Relaxed point defects in SrCaSi (Pnma)

Each is one defect in a periodic cell, named by the atoms that it adds and removes. Nearby atoms may have rearranged, and its site needn't be the most stable one. Unless it was free, the lattice is the bulk crystal's, which may come from another functional.

Si in place of one Ca atom (Ca15Si17Sr16, charge -3, atomic moments summing to 0.3 μB), relaxed in r2SCAN+rVV10:
48
Lattice="-8.0581 0 9.0621 -8.0581 0 -9.0621 -8.0581 -9.8401 0" pbc="T T T"
Sr -12.714 -6.842 -7.582
Sr -8.154 -0.881 -6.23
Si -14 -3.739 -5.486
Ca -10.916 -3.781 -5.368
Si -13.871 -8.612 -5.122
Ca -13.214 -1.297 -3.997
Ca -13.27 -6.099 -3.802
Ca -5.205 -1.273 -3.761
Si -10.192 -1.253 -3.623
Si -10.173 -6.108 -3.517
Sr -7.914 -3.68 -2.923
Sr -15.962 -8.593 -2.792
Sr -15.989 -3.688 -2.839
Sr -11.852 -3.68 -1.654
Sr -20.123 -8.712 -1.566
Sr -11.988 -8.573 -1.633
Si -14.126 -1.39 -1.204
Si -6.195 -5.981 -1.108
Si -14.326 -6.113 -0.901
Si -6.224 -1.206 -0.892
Ca -9.267 -1.241 -0.657
Ca -9.152 -6.262 -0.598
Ca -17.403 -6.144 -0.598
Si -22.678 -9.381 0.243
Ca -14.842 -8.587 0.748
Ca -6.837 -3.705 0.698
Ca -14.924 -3.613 0.691
Si -9.896 -3.716 0.937
Si -17.901 -3.569 0.9
Si -17.97 -8.639 1.001
Si -10.32 -8.54 1.026
Sr -12.276 -6.073 1.607
Sr -4.156 -1.181 1.579
Sr -12.373 -1.076 1.641
Sr -8.207 -6.381 2.849
Sr -16.279 -6.138 2.914
Sr -8.237 -1.208 2.929
Si -13.922 -3.644 3.549
Si -14.037 -8.58 3.671
Ca -10.849 -3.65 3.829
Ca -11.006 -8.571 3.916
Ca -18.887 -8.582 3.987
Ca -13.241 -6.068 5.205
Si -10.187 -6.124 5.484
Si -10.179 -1.236 5.557
Sr -15.833 -8.57 6.294
Sr -11.868 -3.664 7.506
Ca -9.08 -1.002 8.486

Sr in place of one Si atom (Ca16Si15Sr17, charge +2, atomic moments summing to 0.5 μB), relaxed in r2SCAN+rVV10:
48
Lattice="-8.0581 0 9.0621 -8.0581 0 -9.0621 -8.0581 -9.8401 0" pbc="T T T"
Ca -14.893 -8.615 -8.384
Sr -12.388 -5.622 -7.264
Sr -8.185 -1.237 -6.203
Si -13.7 -8.609 -5.613
Si -13.99 -3.671 -5.492
Ca -10.801 -3.634 -5.147
Ca -13.283 -1.323 -3.9
Ca -13.197 -6.178 -3.834
Ca -5.14 -1.202 -3.829
Si -10.184 -1.199 -3.661
Si -10.154 -6.076 -3.454
Sr -15.908 -8.627 -2.971
Sr -15.891 -3.74 -2.925
Sr -7.869 -3.618 -2.919
Sr -20.08 -8.623 -2.282
Sr -11.857 -3.726 -1.603
Sr -11.883 -8.596 -1.508
Si -14.268 -6.182 -0.971
Si -6.224 -1.188 -0.97
Si -5.974 -6.19 -0.882
Si -14.063 -1.199 -0.909
Ca -17.314 -6.13 -0.792
Ca -9.134 -6.148 -0.65
Ca -9.296 -1.231 -0.748
Ca -14.971 -3.765 0.642
Ca -6.919 -3.622 0.638
Ca -14.958 -8.607 0.681
Si -9.843 -8.621 0.912
Sr -19.438 -8.536 0.933
Si -17.965 -3.68 0.957
Si -9.91 -3.71 0.973
Sr -12.247 -6.152 1.624
Sr -4.181 -1.233 1.599
Sr -12.378 -1.729 1.776
Sr -16.303 -6.088 2.95
Sr -8.178 -6.146 2.872
Sr -8.231 -1.286 2.953
Si -13.945 -8.609 3.608
Si -13.98 -3.682 3.579
Ca -10.829 -8.616 3.679
Ca -10.812 -3.736 3.914
Ca -18.824 -8.603 4.158
Ca -13.32 -6.062 5.164
Si -10.2 -6.204 5.39
Si -10.147 -1.296 5.585
Sr -15.896 -8.626 6.211
Sr -11.877 -3.67 7.449
Ca -9.144 -1.246 8.4

Sr in place of one Si atom (Ca16Si15Sr17, charge +4), loosely relaxed in r2SCAN+rVV10:
48
Lattice="-8.0581 0 9.0621 -8.0581 0 -9.0621 -8.0581 -9.8401 0" pbc="T T T"
Ca -15.125 -8.604 -8.378
Sr -12.354 -5.583 -7.197
Sr -8.152 -1.25 -6.199
Si -13.712 -8.605 -5.628
Si -13.978 -3.676 -5.456
Ca -10.776 -3.581 -5.11
Ca -13.304 -1.325 -3.875
Ca -13.179 -6.16 -3.815
Ca -5.138 -1.223 -3.83
Si -10.162 -1.145 -3.608
Si -10.144 -6.09 -3.537
Sr -15.876 -8.613 -2.979
Sr -15.912 -3.791 -2.896
Sr -7.858 -3.588 -2.9
Sr -20.079 -8.6 -2.421
Sr -11.905 -8.61 -1.569
Sr -11.883 -3.681 -1.596
Si -14.292 -6.202 -0.966
Si -6.233 -1.183 -0.962
Si -5.968 -6.236 -0.824
Si -14.022 -1.122 -0.834
Ca -17.361 -6.152 -0.722
Ca -9.203 -6.138 -0.678
Ca -9.298 -1.227 -0.708
Ca -14.975 -3.753 0.614
Ca -6.915 -3.638 0.625
Ca -14.849 -8.614 0.711
Sr -20.047 -8.609 0.766
Si -9.963 -8.618 0.863
Si -17.951 -3.695 0.967
Si -9.897 -3.698 1.004
Sr -12.25 -6.151 1.613
Sr -4.184 -1.232 1.614
Sr -12.358 -1.808 1.848
Sr -8.153 -6.123 2.872
Sr -16.244 -6.047 2.965
Sr -8.181 -1.336 2.975
Si -13.928 -8.606 3.635
Ca -10.791 -8.603 3.645
Si -14 -3.705 3.588
Ca -10.806 -3.792 3.96
Ca -18.825 -8.617 4.082
Ca -13.339 -6.046 5.193
Si -10.175 -6.234 5.455
Si -10.146 -1.298 5.524
Sr -15.89 -8.617 6.213
Sr -11.881 -3.691 7.47
Ca -9.206 -1.251 8.374

Sr in place of one Si atom (Ca16Si15Sr17, charge -2), relaxed in r2SCAN+rVV10:
48
Lattice="-8.0581 0 9.0621 -8.0581 0 -9.0621 -8.0581 -9.8401 0" pbc="T T T"
Ca -14.814 -8.636 -8.445
Sr -12.379 -5.743 -7.364
Sr -8.202 -1.245 -6.221
Si -13.746 -8.595 -5.635
Si -13.95 -3.662 -5.504
Ca -10.831 -3.687 -5.201
Ca -13.2 -6.179 -3.86
Ca -13.225 -1.26 -3.872
Ca -5.142 -1.198 -3.88
Si -10.183 -1.235 -3.697
Si -10.178 -6.062 -3.435
Sr -15.891 -8.625 -2.989
Sr -15.884 -3.698 -2.927
Sr -7.871 -3.643 -2.925
Sr -19.959 -8.603 -1.933
Sr -11.856 -3.702 -1.594
Sr -11.934 -8.592 -1.456
Si -14.239 -6.173 -0.988
Si -6.095 -6.138 -0.954
Si -14.26 -1.305 -0.992
Si -6.156 -1.192 -0.991
Ca -17.324 -6.12 -0.831
Ca -9.263 -1.226 -0.789
Ca -9.161 -6.154 -0.667
Ca -15.01 -3.79 0.647
Ca -6.924 -3.596 0.633
Ca -15.12 -8.592 0.66
Si -9.827 -8.607 0.96
Si -17.995 -3.656 0.95
Si -9.901 -3.727 0.957
Sr -19.097 -8.581 1.193
Sr -12.253 -6.14 1.627
Sr -12.409 -1.631 1.618
Sr -4.208 -1.231 1.62
Sr -8.186 -6.149 2.844
Sr -16.302 -6.121 3.024
Sr -8.191 -1.266 3.03
Si -13.954 -3.693 3.549
Si -13.915 -8.617 3.57
Ca -10.864 -8.619 3.75
Ca -10.827 -3.667 3.852
Ca -18.847 -8.614 4.214
Ca -13.258 -6.13 5.168
Si -10.189 -6.162 5.333
Si -10.183 -1.302 5.623
Sr -15.849 -8.637 6.193
Sr -11.912 -3.657 7.46
Ca -9.208 -1.233 8.408

Sr in place of one Si atom (Ca16Si15Sr17, charge +3, atomic moments summing to 0.3 μB), loosely relaxed in r2SCAN+rVV10:
48
Lattice="-8.0581 0 9.0621 -8.0581 0 -9.0621 -8.0581 -9.8401 0" pbc="T T T"
Ca -14.84 -8.609 -8.411
Sr -12.503 -5.654 -7.311
Sr -8.211 -1.208 -6.217
Si -13.653 -8.605 -5.638
Si -13.999 -3.66 -5.503
Ca -10.825 -3.65 -5.176
Ca -13.259 -1.297 -3.901
Ca -13.228 -6.162 -3.843
Ca -5.172 -1.217 -3.841
Si -10.189 -1.199 -3.688
Si -10.187 -6.05 -3.493
Sr -15.915 -8.613 -2.991
Sr -15.904 -3.715 -2.939
Sr -7.853 -3.658 -2.947
Sr -20.063 -8.609 -2.144
Sr -11.91 -3.715 -1.629
Sr -11.957 -8.602 -1.413
Si -14.28 -6.194 -0.974
Si -6.228 -1.167 -0.97
Ca -17.316 -6.103 -0.861
Si -6.082 -6.143 -0.942
Ca -9.266 -1.274 -0.855
Si -14.142 -1.223 -0.944
Ca -9.199 -6.146 -0.676
Ca -15.024 -3.79 0.629
Ca -6.964 -3.595 0.62
Ca -14.966 -8.605 0.709
Si -9.835 -8.611 0.934
Si -18.012 -3.758 0.939
Si -9.953 -3.644 0.967
Sr -19.118 -8.609 1.179
Sr -12.27 -6.132 1.634
Sr -4.211 -1.254 1.634
Sr -12.495 -1.728 1.74
Sr -8.217 -6.155 2.852
Sr -16.258 -6.108 3.004
Sr -8.206 -1.28 3.006
Si -13.943 -8.61 3.608
Si -13.999 -3.709 3.561
Ca -10.867 -8.609 3.707
Ca -10.833 -3.717 3.901
Ca -18.877 -8.619 4.393
Ca -13.274 -6.093 5.163
Si -10.197 -6.195 5.376
Si -10.178 -1.337 5.593
Sr -15.877 -8.626 6.212
Sr -11.911 -3.674 7.436
Ca -9.203 -1.239 8.402

Sr in place of one Si atom (Ca16Si15Sr17, charge +1, atomic moments summing to 0.8 μB), relaxed in r2SCAN+rVV10:
48
Lattice="-8.0581 0 9.0621 -8.0581 0 -9.0621 -8.0581 -9.8401 0" pbc="T T T"
Ca -14.85 -8.622 -8.408
Sr -12.414 -5.698 -7.326
Sr -8.185 -1.226 -6.207
Si -13.731 -8.598 -5.612
Si -13.964 -3.664 -5.51
Ca -10.82 -3.657 -5.173
Ca -13.269 -1.283 -3.893
Ca -5.157 -1.208 -3.858
Ca -13.215 -6.162 -3.849
Si -10.184 -1.211 -3.677
Si -10.173 -6.079 -3.466
Sr -15.885 -8.621 -2.991
Sr -15.887 -3.684 -2.938
Sr -7.851 -3.649 -2.928
Sr -19.996 -8.62 -2.054
Sr -11.868 -3.708 -1.612
Sr -11.918 -8.597 -1.491
Si -14.246 -6.17 -0.983
Si -14.186 -1.243 -0.951
Si -6.195 -1.182 -0.974
Si -6.067 -6.154 -0.935
Ca -17.297 -6.086 -0.833
Ca -9.272 -1.254 -0.77
Ca -9.166 -6.164 -0.667
Ca -14.982 -3.765 0.639
Ca -6.924 -3.621 0.632
Ca -14.95 -8.59 0.684
Si -9.846 -8.627 0.946
Si -17.99 -3.708 0.96
Si -9.906 -3.745 0.964
Sr -19.175 -8.562 1.09
Sr -12.236 -6.131 1.623
Sr -4.209 -1.242 1.622
Sr -12.392 -1.658 1.684
Sr -8.202 -6.142 2.86
Sr -16.268 -6.085 2.998
Sr -8.243 -1.274 2.964
Si -13.947 -8.61 3.593
Si -13.96 -3.692 3.561
Ca -10.871 -8.614 3.727
Ca -10.828 -3.704 3.885
Ca -18.85 -8.623 4.204
Ca -13.274 -6.11 5.169
Si -10.192 -6.181 5.37
Si -10.171 -1.309 5.604
Sr -15.863 -8.643 6.212
Sr -11.896 -3.667 7.441
Ca -9.201 -1.247 8.408

Sr in place of one Si atom (Ca16Si15Sr17, charge -1, atomic moments summing to 0.3 μB), relaxed in r2SCAN+rVV10:
48
Lattice="-8.0581 0 9.0621 -8.0581 0 -9.0621 -8.0581 -9.8401 0" pbc="T T T"
Ca -14.763 -8.604 -8.451
Sr -12.435 -5.764 -7.403
Sr -8.203 -1.221 -6.207
Si -13.732 -8.601 -5.604
Si -13.964 -3.662 -5.515
Ca -10.837 -3.668 -5.197
Ca -13.215 -6.162 -3.874
Ca -13.248 -1.254 -3.886
Ca -5.149 -1.219 -3.882
Si -10.188 -1.223 -3.679
Si -10.19 -6.071 -3.494
Sr -15.896 -8.61 -2.976
Sr -15.913 -3.696 -2.924
Sr -7.853 -3.665 -2.938
Sr -19.993 -8.591 -1.911
Sr -11.871 -3.701 -1.635
Sr -11.922 -8.611 -1.479
Si -14.216 -6.165 -0.99
Si -6.181 -6.075 -1.006
Si -14.237 -1.28 -1.004
Si -6.155 -1.207 -1.002
Ca -17.325 -6.131 -0.803
Ca -9.263 -1.224 -0.777
Ca -9.202 -6.153 -0.682
Ca -14.99 -3.775 0.619
Ca -6.94 -3.614 0.619
Ca -15.011 -8.607 0.661
Si -9.834 -8.608 0.956
Si -17.968 -3.681 0.971
Si -9.92 -3.728 0.964
Sr -18.94 -8.601 1.266
Sr -12.227 -6.143 1.626
Sr -12.443 -1.633 1.616
Sr -4.191 -1.24 1.62
Sr -8.215 -6.142 2.835
Sr -16.28 -6.088 2.997
Sr -8.251 -1.268 2.981
Si -13.947 -3.704 3.54
Si -13.926 -8.609 3.578
Ca -10.857 -8.614 3.764
Ca -10.837 -3.684 3.875
Ca -18.884 -8.649 4.305
Ca -13.254 -6.125 5.176
Si -10.184 -6.169 5.363
Si -10.17 -1.317 5.644
Sr -15.861 -8.634 6.192
Sr -11.892 -3.669 7.45
Ca -9.199 -1.23 8.434

Ca in place of one Si atom (Ca17Si15Sr16, charge +2, atomic moments summing to 0.5 μB), relaxed in r2SCAN+rVV10:
48
Lattice="-8.0581 0 9.0621 -8.0581 0 -9.0621 -8.0581 -9.8401 0" pbc="T T T"
Ca -14.794 -8.614 -8.408
Sr -12.394 -5.695 -7.302
Sr -8.196 -1.215 -6.212
Si -13.652 -8.606 -5.647
Si -13.971 -3.678 -5.5
Ca -10.824 -3.641 -5.172
Ca -13.206 -6.179 -3.851
Ca -13.282 -1.303 -3.905
Ca -5.153 -1.2 -3.844
Si -10.194 -1.197 -3.675
Si -10.169 -6.068 -3.451
Sr -15.908 -8.612 -2.991
Sr -15.901 -3.742 -2.93
Sr -7.859 -3.635 -2.922
Sr -20.059 -8.606 -2.162
Sr -11.88 -3.736 -1.622
Sr -11.93 -8.601 -1.481
Si -14.29 -6.185 -0.976
Si -6.237 -1.171 -0.974
Si -6.027 -6.152 -0.933
Si -14.094 -1.215 -0.94
Ca -17.354 -6.109 -0.79
Ca -9.306 -1.262 -0.785
Ca -9.157 -6.159 -0.659
Ca -14.984 -3.759 0.64
Ca -6.923 -3.621 0.634
Ca -14.988 -8.607 0.689
Si -9.82 -8.619 0.939
Si -17.981 -3.664 0.954
Si -9.925 -3.722 0.956
Ca -19.116 -8.602 1.094
Sr -12.265 -6.149 1.611
Sr -4.204 -1.232 1.605
Sr -12.399 -1.688 1.758
Sr -8.193 -6.157 2.852
Sr -16.303 -6.068 2.997
Sr -8.231 -1.312 2.99
Si -13.969 -8.603 3.588
Si -13.978 -3.682 3.571
Ca -10.866 -8.609 3.701
Ca -10.826 -3.732 3.897
Ca -18.806 -8.609 4.204
Ca -13.29 -6.079 5.158
Si -10.19 -6.2 5.383
Si -10.163 -1.323 5.596
Sr -15.873 -8.613 6.214
Sr -11.885 -3.638 7.441
Ca -9.157 -1.22 8.397

Ca in place of one Si atom (Ca17Si15Sr16, charge +4), loosely relaxed in r2SCAN+rVV10:
48
Lattice="-8.0581 0 9.0621 -8.0581 0 -9.0621 -8.0581 -9.8401 0" pbc="T T T"
Ca -14.888 -8.603 -8.412
Sr -12.448 -5.628 -7.299
Sr -8.203 -1.213 -6.225
Si -13.583 -8.605 -5.692
Si -13.988 -3.671 -5.493
Ca -10.81 -3.622 -5.148
Ca -13.198 -6.171 -3.851
Ca -13.292 -1.309 -3.894
Ca -5.144 -1.202 -3.847
Si -10.186 -1.16 -3.641
Si -10.157 -6.058 -3.495
Sr -15.868 -8.608 -3.024
Sr -15.906 -3.76 -2.93
Sr -7.852 -3.616 -2.935
Sr -20.116 -8.601 -2.18
Sr -11.896 -3.714 -1.622
Sr -11.935 -8.611 -1.45
Si -14.305 -6.207 -0.983
Si -6.248 -1.162 -0.976
Si -6.039 -6.166 -0.918
Si -14.099 -1.194 -0.918
Ca -17.363 -6.102 -0.8
Ca -9.291 -1.286 -0.788
Ca -9.176 -6.147 -0.667
Ca -15.007 -3.774 0.618
Ca -6.94 -3.614 0.619
Ca -14.918 -8.613 0.705
Si -9.852 -8.612 0.938
Si -17.991 -3.721 0.959
Si -9.932 -3.677 0.991
Ca -19.441 -8.632 1.14
Sr -12.269 -6.141 1.618
Sr -4.205 -1.244 1.607
Sr -12.461 -1.767 1.75
Sr -8.209 -6.158 2.857
Sr -16.25 -6.049 2.988
Sr -8.195 -1.336 2.987
Si -13.991 -8.608 3.603
Si -14 -3.694 3.571
Ca -10.883 -8.601 3.705
Ca -10.829 -3.745 3.923
Ca -18.814 -8.612 4.315
Ca -13.311 -6.074 5.163
Si -10.197 -6.221 5.419
Si -10.154 -1.326 5.572
Sr -15.877 -8.624 6.229
Sr -11.897 -3.669 7.44
Ca -9.185 -1.235 8.401

Ca in place of one Si atom (Ca17Si15Sr16, charge -2, atomic moments summing to 1.1 μB), loosely relaxed in r2SCAN+rVV10:
48
Lattice="-8.0581 0 9.0621 -8.0581 0 -9.0621 -8.0581 -9.8401 0" pbc="T T T"
Ca -14.731 -8.612 -8.479
Sr -12.434 -5.883 -7.453
Sr -8.211 -1.229 -6.209
Si -13.805 -8.604 -5.593
Si -13.974 -3.674 -5.515
Ca -10.867 -3.722 -5.216
Ca -13.255 -6.158 -3.868
Ca -13.245 -1.254 -3.878
Ca -5.19 -1.224 -3.863
Si -10.191 -1.26 -3.69
Si -10.239 -6.064 -3.44
Sr -15.92 -8.624 -2.939
Sr -15.94 -3.685 -2.925
Sr -7.88 -3.691 -2.929
Sr -20.024 -8.59 -1.855
Sr -11.899 -3.701 -1.628
Sr -11.938 -8.609 -1.451
Si -14.217 -6.158 -0.979
Si -6.245 -6.043 -1.031
Si -14.303 -1.33 -1.033
Si -6.174 -1.212 -0.982
Ca -17.319 -6.167 -0.763
Ca -9.281 -1.222 -0.773
Ca -9.226 -6.163 -0.666
Ca -6.963 -3.611 0.644
Ca -14.948 -8.601 0.675
Ca -15.006 -3.775 0.651
Si -9.84 -8.615 0.975
Si -18.002 -3.68 0.96
Si -9.951 -3.725 0.961
Ca -18.696 -8.579 1.174
Sr -12.424 -1.49 1.594
Sr -4.215 -1.25 1.649
Sr -12.25 -6.133 1.652
Sr -8.22 -6.144 2.843
Sr -16.317 -6.158 3.029
Sr -8.254 -1.209 3.019
Si -13.956 -3.69 3.547
Si -13.876 -8.613 3.592
Ca -10.846 -8.614 3.798
Ca -10.865 -3.649 3.855
Ca -18.944 -8.62 4.271
Ca -13.259 -6.13 5.174
Si -10.188 -6.14 5.373
Si -10.232 -1.309 5.647
Sr -15.914 -8.624 6.14
Sr -11.899 -3.698 7.452
Ca -9.226 -1.227 8.417

Ca in place of one Si atom (Ca17Si15Sr16, charge +1, atomic moments summing to 0.2 μB), relaxed in r2SCAN+rVV10:
48
Lattice="-8.0581 0 9.0621 -8.0581 0 -9.0621 -8.0581 -9.8401 0" pbc="T T T"
Ca -14.775 -8.604 -8.446
Sr -12.453 -5.737 -7.414
Sr -8.192 -1.225 -6.236
Si -13.647 -8.602 -5.649
Si -13.966 -3.67 -5.523
Ca -10.836 -3.652 -5.198
Ca -13.222 -6.155 -3.871
Ca -13.253 -1.274 -3.889
Ca -5.159 -1.241 -3.87
Si -10.174 -1.207 -3.676
Si -10.192 -6.079 -3.522
Sr -15.89 -8.605 -2.981
Sr -15.905 -3.734 -2.924
Sr -7.854 -3.645 -2.936
Sr -19.989 -8.585 -1.958
Sr -11.891 -3.716 -1.636
Sr -11.961 -8.603 -1.439
Si -14.252 -6.177 -0.991
Si -6.192 -6.079 -1.007
Si -14.229 -1.273 -0.992
Si -6.194 -1.181 -0.987
Ca -17.358 -6.133 -0.757
Ca -9.303 -1.242 -0.764
Ca -9.222 -6.155 -0.7
Ca -14.993 -3.767 0.622
Ca -6.963 -3.61 0.608
Ca -15.011 -8.598 0.691
Si -9.828 -8.611 0.943
Si -17.987 -3.676 0.962
Si -9.94 -3.727 0.956
Ca -18.818 -8.561 1.255
Sr -12.254 -6.14 1.63
Sr -4.208 -1.245 1.631
Sr -12.402 -1.615 1.653
Sr -8.21 -6.155 2.823
Sr -16.227 -6.043 3.019
Sr -8.185 -1.32 3.012
Si -13.953 -3.69 3.547
Si -13.946 -8.603 3.589
Ca -10.874 -8.615 3.749
Ca -10.84 -3.729 3.877
Ca -18.86 -8.648 4.36
Ca -13.259 -6.106 5.172
Si -10.17 -6.195 5.387
Si -10.179 -1.35 5.577
Sr -15.842 -8.619 6.213
Sr -11.9 -3.666 7.437
Ca -9.216 -1.23 8.387

Ca in place of one Si atom (Ca17Si15Sr16, charge -1, atomic moments summing to 1.3 μB), relaxed in r2SCAN+rVV10:
48
Lattice="-8.0581 0 9.0621 -8.0581 0 -9.0621 -8.0581 -9.8401 0" pbc="T T T"
Ca -14.73 -8.61 -8.465
Sr -12.43 -5.878 -7.436
Sr -8.218 -1.216 -6.207
Si -13.786 -8.605 -5.589
Si -13.975 -3.677 -5.511
Ca -10.873 -3.713 -5.2
Ca -13.253 -6.163 -3.866
Ca -13.261 -1.259 -3.881
Ca -5.193 -1.217 -3.868
Si -10.196 -1.244 -3.665
Si -10.226 -6.08 -3.443
Sr -15.905 -8.618 -2.95
Sr -15.925 -3.676 -2.927
Sr -7.874 -3.702 -2.933
Sr -20.028 -8.603 -1.852
Sr -11.906 -3.702 -1.63
Sr -11.917 -8.6 -1.483
Si -14.248 -6.171 -0.966
Si -6.223 -6.055 -1.029
Si -14.295 -1.316 -1.033
Si -6.186 -1.195 -0.963
Ca -17.335 -6.1 -0.791
Ca -9.279 -1.271 -0.768
Ca -9.212 -6.158 -0.655
Ca -15 -3.76 0.644
Ca -6.946 -3.628 0.644
Ca -14.892 -8.607 0.694
Si -9.85 -8.614 0.978
Si -18.001 -3.674 0.962
Si -9.942 -3.725 0.969
Ca -18.727 -8.603 1.163
Sr -12.247 -6.12 1.645
Sr -12.437 -1.505 1.607
Sr -4.201 -1.266 1.648
Sr -8.221 -6.155 2.849
Sr -16.326 -6.137 2.994
Sr -8.252 -1.25 2.998
Si -13.969 -3.691 3.55
Si -13.922 -8.608 3.6
Ca -10.878 -8.613 3.798
Ca -10.875 -3.658 3.861
Ca -18.906 -8.614 4.224
Ca -13.273 -6.127 5.177
Si -10.196 -6.15 5.383
Si -10.219 -1.296 5.621
Sr -15.896 -8.627 6.182
Sr -11.924 -3.677 7.442
Ca -9.224 -1.226 8.416

One Si vacancy (Ca32Si31Sr32, charge +2), relaxed in r2SCAN+rVV10:
95
Lattice="8.0581 -9.8401 9.0621 -8.0581 -9.8401 9.0621 8.0581 -9.8401 -9.0621" pbc="T T T"
Sr 7.859 -11.07 -6.178
Si 10.212 -13.53 -5.501
Ca 5.221 -13.542 -5.209
Ca 5.193 -8.614 -5.222
Si 5.897 -11.067 -3.593
Sr 8.234 -13.507 -2.936
Sr 4.195 -13.538 -1.633
Sr 4.21 -8.613 -1.618
Si 1.886 -15.999 -0.951
Si 9.895 -16.016 -0.951
Si 1.862 -11.073 -0.962
Si 1.861 -6.152 -0.962
Ca 6.872 -15.956 -0.724
Ca 6.862 -11.078 -0.687
Ca 9.259 -13.518 0.649
Ca 1.194 -18.452 0.675
Ca 9.349 -18.451 0.669
Ca 1.156 -13.51 0.659
Ca 1.188 -8.613 0.657
Ca 1.156 -3.716 0.66
Si 6.198 -8.612 0.948
Si 14.237 -18.451 0.956
Si 6.189 -13.573 0.954
Sr 11.929 -20.936 1.623
Sr 11.928 -15.969 1.623
Sr 3.832 -11.06 1.625
Sr 3.832 -6.164 1.624
Sr 3.746 -21.049 1.68
Sr 3.744 -15.856 1.681
Sr -0.198 -15.993 2.885
Sr -0.178 -11.061 2.894
Sr 7.889 -11.058 2.904
Sr -0.179 -6.165 2.893
Sr 7.979 -21.049 2.958
Sr 7.98 -15.855 2.959
Si 2.233 -18.453 3.534
Si 10.218 -23.371 3.577
Si 10.159 -18.453 3.556
Si 2.155 -13.533 3.562
Si 10.219 -13.532 3.576
Si 2.163 -8.612 3.558
Ca -2.842 -8.612 3.839
Ca 5.217 -8.613 3.847
Ca 5.228 -23.395 3.863
Ca 5.265 -18.453 3.864
Ca -2.836 -13.523 3.855
Ca 5.228 -13.511 3.862
Ca 2.848 -20.91 5.207
Ca 10.903 -20.914 5.219
Ca 2.848 -15.994 5.207
Ca 10.901 -15.991 5.219
Ca 2.827 -11.071 5.196
Ca 2.826 -6.153 5.195
Si 5.909 -20.911 5.444
Si 5.908 -15.995 5.444
Si -2.163 -16 5.467
Si -2.167 -11.058 5.491
Si 5.896 -11.069 5.489
Si -2.165 -6.167 5.49
Sr 0.178 -18.452 6.129
Sr 8.231 -18.452 6.149
Sr 0.174 -13.558 6.124
Sr 0.194 -8.611 6.094
Sr 8.237 -23.388 6.176
Sr 8.237 -13.518 6.174
Sr 4.208 -23.378 7.42
Sr 4.196 -18.453 7.425
Sr -3.862 -13.527 7.43
Sr 4.208 -13.529 7.418
Sr -3.944 -8.612 7.355
Sr 4.228 -8.612 7.41
Si 1.865 -20.914 8.091
Si 1.864 -15.992 8.091
Si -6.173 -11.066 8.113
Si 1.834 -11.048 8.111
Ca -1.19 -11.108 8.339
Ca 6.866 -25.839 8.389
Ca 6.856 -20.908 8.364
Ca -1.197 -15.987 8.374
Ca 6.855 -15.998 8.363
Ca 6.865 -11.064 8.389
Ca 1.199 -18.454 9.727
Ca 1.202 -13.548 9.712
Si 6.172 -23.371 10.002
Si 6.182 -18.453 10.001
Si -1.868 -13.493 10.017
Si 6.172 -13.534 10
Sr 3.849 -20.908 10.675
Sr 3.85 -15.996 10.677
Sr -0.169 -16.008 11.966
Si 2.156 -18.452 12.654
Ca 2.826 -20.926 14.249
Ca 2.827 -15.978 14.246
Si -2.162 -15.997 14.551
Sr 0.154 -18.452 15.211

One Si vacancy (Ca32Si31Sr32, charge +3, atomic moments summing to 0.2 μB), relaxed in r2SCAN+rVV10:
95
Lattice="8.0581 -9.8401 9.0621 -8.0581 -9.8401 9.0621 8.0581 -9.8401 -9.0621" pbc="T T T"
Sr 7.851 -11.067 -6.184
Si 10.208 -13.522 -5.506
Ca 5.223 -13.544 -5.201
Ca 5.166 -8.606 -5.229
Si 5.893 -11.055 -3.603
Sr 8.237 -13.471 -2.951
Sr 4.186 -13.531 -1.627
Sr 4.215 -8.606 -1.616
Si 9.886 -16.013 -0.957
Si 1.86 -11.067 -0.965
Si 1.859 -6.146 -0.966
Si 1.883 -15.994 -0.949
Ca 6.886 -15.906 -0.762
Ca 6.858 -11.073 -0.689
Ca 9.262 -13.504 0.643
Ca 1.181 -18.447 0.668
Ca 9.47 -18.447 0.657
Ca 1.145 -13.493 0.657
Ca 1.183 -8.606 0.654
Ca 1.143 -3.721 0.657
Si 6.196 -8.605 0.945
Si 14.218 -18.447 0.953
Si 6.19 -13.583 0.956
Sr 11.943 -20.961 1.62
Sr 11.943 -15.932 1.621
Sr 3.827 -11.057 1.62
Sr 3.825 -6.154 1.621
Sr 3.709 -21.075 1.697
Sr 3.71 -15.82 1.696
Sr -0.208 -15.986 2.879
Sr -0.185 -11.047 2.884
Sr 7.885 -11.048 2.901
Sr -0.185 -6.167 2.884
Sr 8.002 -21.071 2.971
Sr 8.002 -15.825 2.968
Si 2.261 -18.446 3.507
Si 10.221 -23.366 3.573
Si 10.125 -18.447 3.554
Si 2.153 -13.531 3.556
Si 10.221 -13.527 3.572
Si 2.164 -8.606 3.552
Ca -2.844 -8.607 3.831
Ca 5.214 -8.606 3.834
Ca 5.23 -23.388 3.865
Ca 5.267 -18.448 3.924
Ca -2.836 -13.509 3.862
Ca 5.232 -13.505 3.863
Ca 2.855 -20.9 5.207
Ca 10.902 -20.91 5.224
Ca 2.856 -15.993 5.206
Ca 10.904 -15.983 5.224
Ca 2.823 -11.067 5.185
Ca 2.82 -6.146 5.187
Si 5.914 -20.91 5.448
Si 5.915 -15.984 5.446
Si -2.164 -15.998 5.459
Si 5.89 -11.062 5.486
Si -2.168 -11.043 5.496
Si -2.165 -6.17 5.494
Sr 0.172 -18.445 6.123
Sr 0.181 -13.581 6.11
Sr 0.201 -8.607 6.082
Sr 8.234 -23.381 6.174
Sr 8.233 -18.448 6.16
Sr 8.234 -13.511 6.173
Sr -3.994 -8.608 7.307
Sr 4.211 -23.366 7.414
Sr -3.874 -13.522 7.436
Sr 4.21 -13.526 7.412
Sr 4.247 -8.606 7.379
Sr 4.19 -18.447 7.45
Si 1.862 -20.905 8.083
Si 1.862 -15.987 8.083
Si -6.175 -11.06 8.114
Si 1.828 -11.041 8.103
Ca -1.172 -11.148 8.301
Ca 6.86 -25.834 8.383
Ca 6.853 -20.896 8.368
Ca -1.201 -15.978 8.373
Ca 6.853 -15.998 8.367
Ca 6.861 -11.059 8.382
Ca 1.189 -18.446 9.724
Ca 1.205 -13.548 9.705
Si 6.166 -23.365 10.003
Si 6.179 -18.447 10.004
Si -1.868 -13.47 10.02
Si 6.164 -13.528 10.001
Sr 3.849 -20.902 10.671
Sr 3.85 -15.99 10.672
Sr -0.174 -16.003 11.966
Si 2.156 -18.446 12.66
Ca 2.815 -20.928 14.241
Ca 2.818 -15.965 14.241
Si -2.17 -15.992 14.551
Sr 0.147 -18.446 15.203
